Relaxed surfaces of Pb3Bi2Te6 (R-3m)

Miller indices refer to the conventional cell with roughly a = 4.5 Å, c = 64.8 Å. A slab's termination, or an adsorbate's site, needn't be the most stable one. Unless it was free, the lattice is the bulk crystal's, which may come from another functional.

A (0001) slab (2 Bi, 3 Pb and 6 Te atoms), relaxed in r2SCAN+rVV10:
11
Lattice="4.4948 0 0 -2.2474 3.8926 0 0 0 33.2775" pbc="T T F"
Te 0 0 7.25
Bi 2.247 1.298 8.869
Te 0 2.595 10.902
Pb 0 0 12.781
Te 2.247 1.298 14.729
Pb 0 2.595 16.639
Te 0 0 18.549
Pb 2.247 1.298 20.496
Te 0 2.595 22.376
Bi 0 0 24.409
Te 2.247 1.298 26.027
